Relaxed structures from a DFT study of these cases:
- an O vacancy with added H near the interface of amorphous SiO2 on amorphous InGaZnO4
- an O vacancy near the interface of amorphous SiO2 on amorphous InGaZnO4

They can include metastable forms and reference structures, such as a clean host or a free molecule. Learned potentials proposed many of the starting structures, and made any amorphous part.

A periodic cell (Ga20HIn20O149Si35Zn20, charge +3), relaxed in r2SCAN:
245
Lattice="11 0 0 0 11 0 0 0 26.3236" pbc="T T T"
Si 9.343 10.1 0.127
O 4.751 10.284 0.136
O 7.649 9.977 0.216
O 6.736 1.912 0.396
O 9.791 0.557 0.523
O 1.581 7.484 0.53
Zn 8.858 2.156 0.551
O 4.665 3.763 0.583
Zn 0.478 5.804 0.551
Ga 6.304 0.175 0.724
O 2.175 2.509 0.739
O 2.104 10.413 0.827
In 5.429 5.811 0.923
O 9.573 6.018 1.009
O 6.649 7.496 1.178
O 10.036 9.038 1.181
In 8.647 7.584 1.875
Ga 0.948 8.752 1.882
Zn 3.059 3.877 1.951
In 1.927 1.009 2.193
O 9.119 3.213 2.16
O 1.121 4.745 2.18
O 6.084 10.848 2.508
Zn 4.617 9.422 2.614
O 4.337 5.438 2.707
Ga 10.753 3.618 2.826
O 2.731 8.482 2.842
O 0.018 7.502 3.118
O 0.773 10.289 3.148
O 6.089 2.894 3.223
O 0.558 2.071 3.409
Zn 7.925 2.44 3.402
O 3.536 10.955 3.36
O 3.247 2.574 3.474
Zn 3.696 7.034 3.75
O 8.196 8.544 3.693
Ga 5.576 4.551 3.811
Zn 0.894 5.917 3.823
Zn 7.448 10.301 3.815
O 7.052 5.662 3.911
In 5.064 1.26 3.986
O 8.611 0.826 4.242
O 5.158 8.304 4.224
Ga 2.276 9.844 4.166
O 10.402 4.532 4.475
In 10.694 0.599 4.624
Zn 6.843 7.438 4.807
In 9.977 8.133 4.808
O 2.433 6.188 4.986
Ga 2.606 2.223 5.178
In 8.451 4.925 5.288
O 6.243 10.982 5.282
O 1.806 0.582 5.459
O 4.855 4.673 5.519
O 7.335 3.156 5.693
O 2.69 9.017 5.733
O 10.691 9.803 5.72
O 8.615 6.934 5.927
Zn 5.074 9.467 5.88
O 4.33 1.953 5.986
O 1.875 3.581 6.233
Zn 10.905 3.557 6.2
O 0.173 7 6.209
Ga 3.177 4.962 6.279
In 7.89 1.162 6.357
O 10.101 1.762 6.376
Ga 1.878 7.551 6.508
Ga 5.684 3.469 6.749
O 6.188 8.005 6.825
O 9.491 4.646 7.23
In 2.091 10.491 7.29
O 3.105 6.45 7.448
O 8.231 10.238 7.355
Ga 9.965 6.489 7.522
Zn 10.088 10.153 7.482
O 4.296 10.182 7.583
Ga 4.54 1.001 7.73
O 6.204 1.779 7.731
Zn 4.898 7.106 7.83
O 3.99 3.982 7.914
O 6.572 4.656 7.965
Ga 7.492 8.664 7.957
O 1.573 8.609 8.194
O 2.791 1.306 8.334
Zn 10.456 1.727 8.388
O 0.399 0.026 8.489
Ga 8.181 3.945 8.506
O 8.536 2.129 8.605
Ga 2.501 3.111 8.61
O 8.715 7.394 8.637
O 0.362 6.14 8.841
O 0.644 3.242 8.863
In 2.252 6.986 9.473
O 4.302 7.766 9.521
Ga 6.814 1.515 9.553
Zn 5.266 4.564 9.593
O 6.864 9.13 9.646
O 5.029 0.754 9.804
Ga 10.879 4.651 9.783
O 9.011 4.853 9.94
In 4.797 9.704 9.884
Zn 0.865 9.624 9.964
Ga 8.14 6.506 10.256
O 3.18 3.073 10.388
O 6.566 3.209 10.357
O 3.615 5.639 10.539
O 6.385 6.112 10.586
O 2.733 10.107 10.709
In 2.939 1.12 10.815
O 10.234 10.351 10.779
O 7.634 0.71 11.03
In 8.309 9.67 11.045
O 1.345 8.006 11.138
Ga 4.861 6.872 11.311
O 0.718 4.966 11.419
O 9.731 2.592 11.493
O 9.008 7.44 11.572
Zn 2.649 4.385 11.656
Ga 10.422 0.886 11.77
H 5.31 2.748 11.759
O 1.146 1.493 11.957
In 7.745 2.606 12.008
O 4.785 8.72 11.951
In 0.095 6.897 12.374
Zn 10.81 3.761 12.648
O 5.568 2.603 12.696
In 2.67 9.019 12.682
O 3.509 0.902 12.909
O 7.577 9.422 12.968
O 4.51 6.342 13.111
O 9.851 0.019 13.4
Zn 8.439 7.78 13.544
Ga 5.72 9.14 13.543
O 5.926 0.074 13.604
Si 4.904 1.292 13.605
O 2.904 4.414 13.59
O 10.122 5.425 13.572
O 2 7.076 13.585
O 10.341 8.348 13.718
O 1.272 10.186 13.836
Si 3.166 6.028 13.942
Zn 7.872 0.127 13.973
In 1.651 1.344 14.01
O 8.194 2.09 14.044
O 10.877 2.611 14.161
Si 10.712 9.838 14.171
O 6.524 7.738 14.476
O 4.013 9.257 14.49
In 4.835 3.989 14.713
O 6.494 5.05 14.881
O 4.705 2.016 14.994
Si 9.481 2.534 14.994
Si 9.714 5.429 15.147
O 8.543 6.567 15.301
Si 6.877 6.492 15.442
O 9.12 3.996 15.566
O 3.57 5.841 15.566
O 10.274 9.994 15.728
O 1.998 1.869 15.894
O 10.963 5.771 16.09
Si 4.047 9.644 16.092
O 9.729 1.525 16.219
O 5.359 10.566 16.28
O 7.84 10.839 16.385
O 2.746 10.447 16.591
Si 9.453 0.006 16.685
O 4.395 3.862 16.939
O 6.465 6.8 16.967
O 4.305 8.353 17.004
Si 2.394 0.954 17.144
Si 3.478 5.234 17.114
Si 6.464 0.225 17.229
O 6.225 1.831 17.337
O 1.972 4.913 17.531
Si 0.465 5.546 17.607
Si 4.896 2.583 17.907
Si 5.255 7.383 17.877
O 3.676 1.544 17.963
O 1.192 0.877 18.208
O 4.254 6.135 18.187
O 9.826 10.765 18.217
O 0.539 7.015 18.268
O 10.498 4.571 18.45
O 6.496 10.601 18.712
Si 10.848 0.718 19.074
O 5.893 8.091 19.183
O 10.029 2.098 19.258
O 5.288 3.214 19.328
O 2.576 8.098 19.571
Si 10.304 3.606 19.746
Si 1.119 7.403 19.72
Si 5.909 9.599 19.848
O 4.357 9.915 20.189
O 3.116 4.096 20.43
O 0.212 0.073 20.492
O 0.149 8.446 20.477
O 0.654 3.536 20.619
O 1.281 6.054 20.579
Si 4.696 3.914 20.658
O 9.103 4.151 20.703
Si 3.329 8.835 20.81
O 5.308 5.399 20.862
Si 1.744 4.603 21.095
O 6.707 9.753 21.232
Si 0.608 9.756 21.331
O 2.198 9.634 21.643
O 4.076 7.69 21.698
O 4.982 3.014 21.964
Si 5.024 6.433 22.076
Si 8.828 3.983 22.291
O 7.547 3.047 22.541
O 6.478 6.982 22.477
O 1.891 4.706 22.695
O 10.866 9.809 22.744
O 6.081 0.839 22.823
Si 6.764 10.371 22.758
O 8.918 8.048 22.869
Si 6.11 2.436 22.969
O 10.18 3.435 22.99
O 8.545 5.417 23.061
O 8.351 10.611 23.051
O 4.348 5.57 23.299
Si 7.867 6.898 23.253
Si 9.452 9.493 23.413
Si 2.91 5.055 23.888
O 6.106 9.407 23.857
O 5.755 2.881 24.498
Si 10.589 3.434 24.562
O 2.365 6.339 24.733
O 0.749 2.34 24.829
O 2.976 3.695 24.79
O 7.607 6.948 24.868
O 9.702 9.478 25.003
O 2.857 9.082 25.082
O 3.012 0.916 25.157
O 10.922 4.92 25.174
O 9.144 3.168 25.299
Si 2.259 2.365 25.433
In 8.73 5.267 25.627
In 6.208 8.461 25.638
Si 2.774 7.568 25.707
Si 3.162 10.463 25.911
Si 5.954 3.223 26.066
O 4.33 7.278 26.184
O 6.886 4.56 26.29

A periodic cell (Ga20HIn20O149Si35Zn20, charge +1), relaxed in r2SCAN:
245
Lattice="11 0 0 0 11 0 0 0 26.3236" pbc="T T T"
Si 9.311 10.114 0.111
O 7.615 9.996 0.193
O 4.676 10.292 0.243
O 6.696 1.912 0.366
O 9.747 0.58 0.485
Zn 8.807 2.173 0.65
O 4.629 3.781 0.575
Zn 0.478 5.792 0.612
O 1.565 7.476 0.552
Ga 6.269 0.186 0.747
O 2.128 2.537 0.768
O 1.991 10.438 0.839
In 5.431 5.812 0.955
O 9.583 6.017 1.076
O 6.738 7.438 1.167
O 10.014 9.056 1.156
Ga 0.89 8.798 1.902
Zn 2.997 3.924 1.989
In 8.713 7.589 1.999
In 1.815 1.052 2.226
O 9.048 3.239 2.231
O 1.062 4.777 2.256
O 6.067 10.893 2.523
Zn 4.553 9.496 2.587
O 4.301 5.463 2.693
Ga 10.668 3.676 2.929
O 2.603 8.524 2.852
O 10.873 7.563 3.149
O 6.022 2.937 3.187
O 0.676 10.34 3.183
O 3.457 -0.001 3.305
O 0.484 2.119 3.476
O 3.169 2.607 3.458
Zn 7.868 2.55 3.566
Zn 3.618 7.071 3.699
O 8.171 8.622 3.741
Ga 5.558 4.592 3.808
Zn 0.75 5.989 3.919
Zn 7.371 10.363 3.921
In 4.998 1.295 3.973
O 7.018 5.728 3.966
O 5.082 8.326 4.11
Ga 2.207 9.91 4.177
O 8.558 0.871 4.303
O 10.297 4.628 4.54
In 10.633 0.643 4.742
Zn 6.763 7.525 4.787
O 2.386 6.225 4.947
In 9.949 8.268 4.914
Ga 2.535 2.281 5.16
O 6.073 10.986 5.281
O 1.785 0.622 5.439
O 4.762 4.673 5.466
In 8.338 5.085 5.486
O 7.293 3.215 5.611
O 2.714 9.064 5.711
O 4.252 1.996 5.944
Zn 4.924 9.417 5.867
O 10.821 9.848 5.861
O 8.567 7.125 6.037
Ga 3.124 5.029 6.247
O 0.202 7.037 6.201
O 1.836 3.624 6.272
Zn 10.822 3.701 6.319
In 7.888 1.285 6.421
O 10.084 1.897 6.384
Ga 1.925 7.588 6.516
Ga 5.616 3.526 6.715
O 6.107 7.995 6.742
O 8.275 10.322 7.023
O 9.438 4.826 7.303
In 1.986 10.53 7.276
O 3.18 6.48 7.409
O 6.552 4.982 7.623
Ga 10.055 6.64 7.634
O 4.238 10.203 7.58
Ga 4.523 1.013 7.652
O 6.126 1.897 7.68
Ga 7.518 8.77 7.653
Zn 10.049 9.883 7.691
O 3.948 3.971 7.9
Zn 5.321 6.62 7.926
O 1.618 8.628 8.196
O 2.77 1.304 8.285
Zn 10.324 1.715 8.398
Ga 2.36 3.084 8.428
O 0.327 0.052 8.517
O 8.427 2.235 8.53
O 9.19 8.129 8.466
Ga 7.932 4.105 8.62
O 0.542 3.269 8.72
O 0.472 6.141 8.843
O 6.896 9.328 9.331
In 2.391 6.999 9.428
O 4.493 7.6 9.447
Ga 6.787 1.609 9.605
O 5.056 0.754 9.748
Ga 10.838 4.652 9.726
In 4.829 9.627 9.675
Zn 4.757 4.127 9.78
O 9.018 4.987 9.846
O 6.545 3.481 9.943
Zn 0.885 9.608 9.972
O 3.054 3.099 10.272
In 8.45 8.783 10.595
O 2.84 10.07 10.61
O 3.661 5.602 10.67
O 10.108 10.13 10.676
In 3.061 1.105 10.768
O 6.681 6.535 10.804
O 1.433 7.982 11.111
O 7.617 1.079 11.156
O 9.829 2.531 11.283
Ga 4.979 6.802 11.308
O 0.69 4.914 11.371
Ga 8.073 5.546 11.438
Ga 10.375 0.777 11.536
Zn 2.546 4.327 11.667
O 9.188 7.073 11.704
O 1.169 1.272 11.812
In 7.747 3.047 12.013
O 4.739 8.57 11.966
In 0.249 6.829 12.39
O 7.53 9.28 12.487
O 5.607 2.673 12.601
Zn 10.742 3.661 12.557
In 2.733 9.05 12.623
Zn 7.879 0.215 12.92
O 3.588 0.934 12.866
O 9.9 10.978 13.234
O 4.686 6.017 13.255
Ga 5.808 9.154 13.412
O 5.982 0.052 13.492
Si 5.045 1.371 13.495
O 2.171 7.075 13.514
Zn 8.552 7.928 13.452
O 2.795 4.382 13.586
O 10.342 5.363 13.637
O 10.426 8.332 13.689
O 1.329 10.162 13.809
In 1.687 1.328 13.874
O 8.216 2.014 13.917
Si 3.2 5.943 13.982
O 10.881 2.551 14.115
Si 10.743 9.859 14.08
In 5.009 4.001 14.204
O 6.764 7.741 14.408
O 4.148 9.218 14.466
O 4.827 2.095 14.916
Si 9.451 2.413 14.885
O 6.662 5.057 15.129
Si 9.854 5.328 15.163
H 7.423 4.441 15.322
O 9.046 3.935 15.436
O 8.745 6.513 15.442
Si 7.116 6.636 15.522
O 3.544 5.86 15.59
O 10.271 10.012 15.623
O 2.043 1.858 15.767
Si 4.137 9.669 16.043
O 0.102 5.497 16.14
O 9.667 1.5 16.193
O 5.431 10.596 16.277
O 2.812 10.459 16.509
O 7.899 10.685 16.68
Si 9.484 10.963 16.664
O 4.549 3.878 16.874
Si 2.484 0.985 17.023
O 6.589 6.99 16.981
O 4.34 8.397 17.013
Si 3.604 5.188 17.082
Si 6.503 0.22 17.293
O 6.348 1.842 17.34
O 2.131 4.845 17.634
Si 0.596 5.384 17.663
O 3.778 1.553 17.832
Si 4.988 2.602 17.817
Si 5.298 7.44 17.875
O 1.327 0.981 18.148
O 4.391 6.127 18.136
O 10.067 10.682 18.135
O 0.541 6.884 18.271
O 10.63 4.41 18.508
O 6.324 10.683 18.813
Si 0.021 0.655 19.01
O 5.879 8.121 19.223
O 10.116 1.963 19.318
O 5.285 3.195 19.295
O 2.538 7.984 19.609
Si 1.069 7.31 19.73
Si 10.386 3.466 19.806
Si 5.817 9.617 19.907
O 4.257 9.842 20.281
O 0.451 10.973 20.396
O 3.146 4.148 20.46
O 0.095 8.369 20.464
Si 4.721 3.876 20.635
O 1.185 5.971 20.617
O 0.715 3.421 20.72
O 9.15 4.022 20.708
O 5.398 5.328 20.898
Si 3.284 8.7 20.865
Si 1.755 4.562 21.142
Si 0.603 9.668 21.314
O 6.62 9.754 21.293
O 4.06 7.556 21.712
O 2.144 9.411 21.758
O 4.973 2.95 21.933
Si 5.058 6.351 22.106
Si 8.826 3.934 22.294
O 7.531 3.014 22.55
O 6.474 6.979 22.513
O 1.908 4.711 22.734
O 10.776 9.864 22.664
Si 6.693 10.354 22.818
O 6.025 0.824 22.909
O 8.909 8.044 22.856
Si 6.083 2.424 22.985
O 10.153 3.402 23.046
O 8.551 5.404 22.969
O 8.279 10.598 23.087
Si 7.89 6.865 23.241
O 4.389 5.492 23.334
Si 9.41 9.499 23.402
Si 2.932 5.036 23.927
O 6.042 9.385 23.918
O 5.72 2.923 24.49
Si 10.562 3.432 24.618
O 2.959 3.672 24.814
O 2.414 6.335 24.761
O 0.723 2.335 24.861
O 7.655 6.911 24.856
O 9.692 9.49 24.986
O 2.833 9.084 25.132
O 2.983 0.915 25.202
O 10.912 4.924 25.208
O 9.128 3.179 25.374
Si 2.228 2.363 25.473
In 8.724 5.27 25.723
In 6.259 8.422 25.679
Si 2.775 7.568 25.754
Si 3.106 10.466 25.973
Si 5.916 3.233 26.068
O 4.337 7.301 26.238
O 6.862 4.56 26.297

A periodic cell (Ga20HIn20O149Si35Zn20, charge +1), relaxed in r2SCAN:
245
Lattice="11 0 0 0 11 0 0 0 26.3236" pbc="T T T"
Si 9.3 10.098 0.121
O 7.604 9.971 0.209
O 6.683 1.891 0.344
O 4.647 10.273 0.282
O 9.73 0.561 0.511
O 4.625 3.76 0.57
Zn 0.475 5.767 0.604
O 1.556 7.456 0.558
Ga 6.258 0.171 0.743
Zn 8.792 2.159 0.656
O 2.113 2.525 0.768
O 1.969 10.426 0.841
In 5.415 5.79 0.941
O 9.581 5.982 1.079
O 6.737 7.402 1.152
O 10.011 9.03 1.154
Ga 0.872 8.788 1.906
Zn 2.99 3.903 1.99
In 8.712 7.559 1.994
In 1.801 1.043 2.229
O 9.034 3.2 2.251
O 1.048 4.751 2.257
Zn 4.515 9.495 2.536
O 6.056 10.891 2.522
O 4.295 5.45 2.692
Ga 10.643 3.664 2.948
O 2.571 8.511 2.857
O 6.024 2.923 3.189
O 10.853 7.542 3.171
O 0.669 10.339 3.179
O 3.447 10.984 3.313
O 0.487 2.119 3.51
O 3.165 2.584 3.455
Zn 7.873 2.558 3.628
Zn 3.595 7.06 3.691
O 8.162 8.591 3.722
Ga 5.554 4.576 3.803
Zn 0.738 5.958 3.896
Zn 7.374 10.337 3.879
In 5.001 1.277 3.965
O 7.012 5.712 3.997
O 5.05 8.337 4.069
Ga 2.194 9.897 4.187
O 8.547 0.832 4.313
O 10.249 4.643 4.544
In 10.621 0.608 4.731
Zn 6.708 7.528 4.742
O 2.359 6.207 4.944
In 9.913 8.183 4.95
Ga 2.518 2.237 5.152
O 6.103 10.972 5.288
O 1.776 0.575 5.455
O 4.754 4.648 5.463
O 7.311 3.186 5.614
In 8.269 5.124 5.584
O 2.7 9.03 5.717
O 10.749 9.806 5.825
O 4.247 1.954 5.93
Zn 4.944 9.408 5.857
O 8.406 7.238 6.092
Ga 3.102 4.982 6.23
O 1.819 3.584 6.259
Zn 10.796 3.682 6.278
O 0.159 6.968 6.284
In 7.863 1.195 6.425
O 10.055 1.872 6.358
Ga 1.9 7.549 6.509
Ga 5.635 3.513 6.707
O 6.025 7.967 6.726
O 9.452 4.824 7.304
O 8.212 10.27 7.251
In 2.062 10.481 7.297
O 3.156 6.432 7.398
Ga 4.574 0.99 7.624
O 6.591 4.976 7.593
Ga 7.627 8.515 7.567
O 4.28 10.179 7.59
O 6.143 1.91 7.684
Zn 10.077 9.818 7.673
Zn 5.184 6.629 7.848
O 3.957 3.947 7.882
Ga 10.227 6.513 7.859
O 1.603 8.557 8.194
O 2.852 1.272 8.32
Zn 10.35 1.647 8.323
O 0.381 0.009 8.436
Ga 2.384 3.048 8.446
O 8.458 2.225 8.547
O 9.361 8.065 8.503
Ga 7.963 4.096 8.621
O 0.571 3.154 8.74
O 0.557 5.891 8.991
O 6.94 8.76 9.373
In 2.347 6.94 9.454
O 4.435 7.58 9.457
Ga 6.879 1.641 9.65
In 4.918 9.581 9.684
O 5.228 0.667 9.788
Zn 4.775 4.132 9.752
O 9.053 5.042 9.812
O 6.563 3.498 9.954
Ga 10.828 4.354 9.952
Zn 0.948 9.657 9.969
H 6.755 7.233 10.134
O 3.116 3.073 10.281
O 3.656 5.563 10.639
In 8.644 8.938 10.591
O 2.856 10.076 10.565
O 10.191 10.316 10.617
O 6.578 6.457 10.74
In 3.116 1.085 10.757
O 1.431 8.011 11.118
O 7.808 1.213 11.203
O 9.994 2.79 11.188
Ga 4.833 6.851 11.347
Ga 8.157 5.563 11.419
Ga 10.412 0.966 11.516
O 0.79 4.91 11.486
Zn 2.641 4.278 11.723
O 9.17 7.115 11.67
O 1.226 1.34 11.819
O 4.79 8.707 11.869
In 7.681 3.154 12.15
In 0.267 6.843 12.414
O 7.594 9.336 12.408
In 2.754 9.074 12.63
Zn 10.815 3.74 12.713
O 3.631 0.889 12.834
O 5.633 2.696 12.751
Zn 7.932 0.257 12.942
O 4.646 6.343 13.145
O 9.942 0.064 13.17
Ga 5.839 9.183 13.379
O 6.046 0.061 13.493
Si 5.055 1.341 13.525
O 2.136 7.087 13.548
Zn 8.543 7.959 13.479
O 3.017 4.422 13.616
O 10.282 5.419 13.647
O 10.419 8.411 13.592
O 1.342 10.198 13.795
In 1.746 1.334 13.889
O 8.278 2.069 13.929
Si 3.283 6.033 13.958
Si 10.745 9.922 14.026
O 10.92 2.522 14.134
O 6.764 7.864 14.377
O 4.146 9.262 14.43
In 5.023 3.89 14.552
Si 9.493 2.462 14.939
O 6.495 5.172 14.938
O 4.723 1.924 14.98
Si 9.773 5.388 15.184
Si 6.989 6.604 15.411
O 8.647 6.559 15.352
O 9.157 3.945 15.515
O 3.605 5.931 15.573
O 10.234 10.036 15.561
O 2.02 1.911 15.788
Si 4.127 9.681 16.022
O 0.03 5.672 16.142
O 9.693 1.503 16.213
O 5.444 10.558 16.305
O 2.814 10.508 16.463
O 7.9 10.717 16.692
Si 9.486 10.966 16.652
O 4.505 3.892 16.85
O 6.537 7.037 16.897
Si 2.48 1.013 17.022
O 4.262 8.404 16.997
Si 3.589 5.254 17.061
Si 6.499 0.231 17.302
O 6.32 1.856 17.33
O 2.1 4.922 17.564
Si 0.56 5.459 17.637
Si 4.973 2.62 17.823
Si 5.284 7.469 17.824
O 3.761 1.581 17.856
O 4.389 6.146 18.136
O 10.089 10.66 18.112
O 1.336 0.968 18.157
O 0.521 6.927 18.315
O 10.637 4.438 18.481
O 6.33 10.729 18.838
Si 0.014 0.654 18.995
O 5.868 8.157 19.172
O 10.114 1.974 19.271
O 5.282 3.255 19.275
O 2.532 7.989 19.65
Si 10.385 3.477 19.764
Si 1.058 7.326 19.773
Si 5.813 9.63 19.895
O 4.255 9.861 20.28
O 3.134 4.172 20.444
O 0.417 10.995 20.403
O 0.091 8.388 20.512
Si 4.71 3.915 20.625
O 0.707 3.425 20.692
O 9.15 4.016 20.683
O 1.164 5.983 20.654
O 5.377 5.367 20.903
Si 3.282 8.731 20.885
Si 1.74 4.563 21.137
Si 0.598 9.702 21.333
O 6.608 9.731 21.294
O 4.06 7.598 21.752
O 2.146 9.465 21.768
O 4.97 2.972 21.91
Si 5.044 6.375 22.123
Si 8.826 3.932 22.267
O 7.525 3.022 22.535
O 6.466 6.985 22.544
O 1.902 4.676 22.733
O 10.774 9.895 22.688
O 8.908 8.054 22.849
Si 6.68 10.355 22.81
O 6.014 0.828 22.872
O 8.559 5.407 22.935
Si 6.075 2.429 22.958
O 10.142 3.391 23.036
O 8.266 10.601 23.085
Si 7.902 6.862 23.231
O 4.372 5.498 23.339
Si 9.402 9.51 23.402
Si 2.919 5.024 23.925
O 6.03 9.411 23.938
O 5.707 2.913 24.47
Si 10.552 3.413 24.608
O 2.951 3.663 24.821
O 2.393 6.321 24.76
O 0.717 2.318 24.853
O 7.681 6.9 24.851
O 9.671 9.488 24.99
O 2.819 9.071 25.137
O 2.978 0.901 25.209
O 10.903 4.905 25.201
O 9.124 3.155 25.374
Si 2.22 2.35 25.472
In 8.721 5.248 25.719
In 6.271 8.394 25.665
Si 2.762 7.551 25.753
Si 5.906 3.215 26.049
Si 3.087 10.452 25.98
O 4.327 7.285 26.231
O 6.852 4.543 26.279

A periodic cell (Ga20HIn20O149Si35Zn20, charge +1), relaxed in r2SCAN:
245
Lattice="11 0 0 0 11 0 0 0 26.3236" pbc="T T T"
Si 9.284 10.117 0.117
O 7.59 9.995 0.213
O 4.62 10.31 0.322
O 6.682 1.915 0.352
O 9.722 0.584 0.48
O 4.614 3.78 0.573
Zn 0.478 5.801 0.617
O 1.556 7.486 0.557
Zn 8.789 2.179 0.664
Ga 6.249 0.197 0.752
O 2.096 2.566 0.779
O 1.93 10.461 0.842
In 5.412 5.81 0.944
O 9.588 6.013 1.104
O 6.762 7.403 1.155
O 9.995 9.062 1.16
Ga 0.852 8.833 1.905
Zn 2.97 3.951 2.003
In 8.723 7.584 2.036
In 1.773 1.085 2.236
O 9.034 3.243 2.242
O 1.042 4.804 2.279
Zn 4.499 9.555 2.514
O 6.059 10.943 2.531
O 4.286 5.488 2.688
O 2.534 8.558 2.852
Ga 10.636 3.712 2.955
O 6.016 2.976 3.188
O 10.818 7.599 3.183
O 0.64 10.387 3.193
O 3.424 0.035 3.294
O 0.477 2.169 3.522
O 3.16 2.639 3.462
Zn 7.863 2.598 3.614
Zn 3.573 7.107 3.663
Ga 5.547 4.626 3.807
O 8.144 8.64 3.757
Zn 0.701 6.022 3.941
Zn 7.358 10.396 3.917
In 4.981 1.329 3.958
O 7.009 5.765 3.993
O 5.026 8.384 4.024
Ga 2.178 9.945 4.182
O 8.553 0.891 4.315
O 10.235 4.675 4.556
Zn 6.677 7.574 4.709
In 10.622 0.663 4.767
O 2.366 6.249 4.93
In 9.909 8.308 4.965
Ga 2.512 2.305 5.157
O 6.055 0.023 5.277
O 1.785 0.641 5.45
O 4.76 4.716 5.471
O 7.302 3.233 5.605
In 8.264 5.162 5.583
O 2.712 9.083 5.702
Zn 4.897 9.459 5.832
O 4.243 2.038 5.936
O 10.851 9.862 5.882
O 8.508 7.234 6.142
Ga 3.101 5.044 6.224
O 0.184 7.036 6.211
O 1.815 3.649 6.268
Zn 10.79 3.722 6.296
In 7.875 1.273 6.43
O 10.07 1.914 6.405
Ga 1.913 7.609 6.498
O 6.048 8.008 6.647
Ga 5.619 3.541 6.697
O 8.289 10.275 6.962
O 9.449 4.863 7.323
In 1.986 10.542 7.288
O 3.167 6.492 7.388
Ga 7.579 8.655 7.533
Ga 4.527 1.046 7.633
O 6.595 5.006 7.579
O 4.227 10.238 7.557
O 6.13 1.931 7.666
Ga 10.129 6.637 7.708
Zn 10.042 9.906 7.72
Zn 5.277 6.632 7.805
O 3.952 4.003 7.896
O 1.604 8.621 8.184
O 2.78 1.333 8.289
Zn 10.325 1.73 8.418
Ga 2.373 3.112 8.441
O 0.335 0.07 8.521
O 8.422 2.242 8.544
O 9.266 8.123 8.499
Ga 7.949 4.12 8.642
O 0.56 3.26 8.745
O 0.524 6.101 8.889
O 6.921 9.225 9.224
In 2.402 7.019 9.424
O 4.51 7.628 9.361
Ga 6.797 1.66 9.626
In 4.885 9.665 9.619
O 5.08 0.78 9.721
Zn 4.764 4.165 9.764
Ga 10.882 4.615 9.791
O 6.543 3.53 9.942
O 9.062 4.967 9.872
Zn 0.88 9.607 9.979
O 3.092 3.117 10.289
O 2.838 10.062 10.526
In 8.451 8.705 10.554
In 3.06 1.096 10.722
O 3.723 5.655 10.686
O 10.096 10.118 10.652
O 6.763 6.587 10.826
Ga 5.035 6.942 11.124
O 1.458 7.972 11.127
O 7.56 1.125 11.199
O 9.843 2.494 11.287
O 0.784 4.866 11.415
Ga 10.405 0.744 11.544
Ga 8.107 5.514 11.465
Zn 2.662 4.344 11.715
O 9.235 7.029 11.719
O 1.204 1.218 11.808
O 4.792 8.693 11.848
In 7.733 3.044 12.133
In 0.279 6.786 12.415
O 7.577 9.249 12.425
Zn 10.769 3.606 12.563
In 2.773 9.059 12.578
O 3.623 0.833 12.8
O 5.643 2.648 12.844
Zn 7.933 0.174 12.899
O 4.689 6.445 13.224
O 9.947 10.912 13.234
Ga 5.851 9.131 13.375
Si 5.041 1.253 13.521
O 2.183 7.024 13.514
Zn 8.579 7.917 13.462
O 6.046 10.994 13.501
O 3.145 4.413 13.607
O 10.374 5.287 13.632
H 5.498 6.089 13.689
O 10.461 8.275 13.71
O 1.366 10.101 13.824
In 1.729 1.243 13.878
O 8.292 1.939 13.938
Si 3.284 5.997 14.026
O 10.948 2.468 14.091
Si 10.776 9.8 14.096
O 4.166 9.203 14.433
O 6.814 7.863 14.46
In 5.046 3.711 14.658
O 6.336 5.282 14.775
Si 9.53 2.358 14.903
O 4.67 1.764 15.006
Si 9.824 5.262 15.146
O 8.671 6.413 15.331
Si 7.045 6.575 15.442
O 9.153 3.842 15.475
O 3.58 5.906 15.628
O 10.293 9.939 15.639
O 2.009 1.8 15.789
Si 4.17 9.615 16.024
O 0.055 5.563 16.136
O 9.772 1.43 16.198
O 5.477 10.502 16.318
O 2.856 10.414 16.509
O 7.93 10.698 16.689
Si 9.524 10.911 16.675
O 4.519 3.849 16.866
Si 2.487 0.924 17.03
O 6.607 6.885 16.957
O 4.358 8.317 16.97
Si 3.595 5.217 17.11
Si 6.527 0.193 17.303
O 6.317 1.821 17.333
O 2.112 4.881 17.614
Si 0.561 5.411 17.645
Si 5.345 7.398 17.847
O 3.752 1.535 17.865
Si 4.969 2.561 17.856
O 1.349 0.878 18.171
O 4.421 6.094 18.173
O 10.076 10.623 18.159
O 0.509 6.896 18.288
O 10.634 4.407 18.498
O 6.364 10.698 18.841
Si 0.022 0.615 19.019
O 5.923 8.12 19.177
O 10.14 1.948 19.276
O 5.268 3.212 19.297
O 2.523 7.967 19.609
Si 1.047 7.309 19.744
Si 10.393 3.447 19.782
Si 5.835 9.6 19.893
O 4.265 9.816 20.232
O 0.415 10.982 20.441
O 3.14 4.175 20.465
O 0.091 8.375 20.491
Si 4.71 3.889 20.648
O 1.155 5.969 20.629
O 0.715 3.412 20.71
O 9.146 3.977 20.686
Si 3.285 8.696 20.845
O 5.409 5.328 20.915
Si 1.738 4.564 21.146
Si 0.607 9.67 21.34
O 6.6 9.72 21.304
O 4.062 7.559 21.702
O 2.162 9.427 21.744
O 4.959 2.943 21.928
Si 5.053 6.356 22.115
Si 8.82 3.924 22.272
O 7.518 3.015 22.547
O 6.46 6.99 22.543
O 1.891 4.708 22.738
O 10.803 9.842 22.709
O 8.905 8.046 22.843
Si 6.696 10.349 22.816
O 6.025 0.819 22.893
O 8.549 5.409 22.902
Si 6.074 2.419 22.978
O 10.139 3.403 23.048
O 8.288 10.597 23.057
Si 7.899 6.855 23.224
O 4.371 5.495 23.334
Si 9.408 9.495 23.402
Si 2.914 5.048 23.93
O 6.056 9.407 23.949
O 5.697 2.916 24.481
Si 10.546 3.439 24.62
O 2.94 3.69 24.827
O 2.405 6.354 24.757
O 7.685 6.892 24.844
O 0.709 2.343 24.864
O 9.645 9.481 24.993
O 2.819 9.104 25.149
O 2.97 0.933 25.227
O 10.899 4.931 25.213
O 9.117 3.184 25.384
Si 2.209 2.381 25.486
In 6.298 8.394 25.675
In 8.719 5.268 25.759
Si 2.766 7.582 25.76
Si 3.067 10.484 25.999
Si 5.897 3.234 26.058
O 4.333 7.316 26.237
O 6.842 4.562 26.28
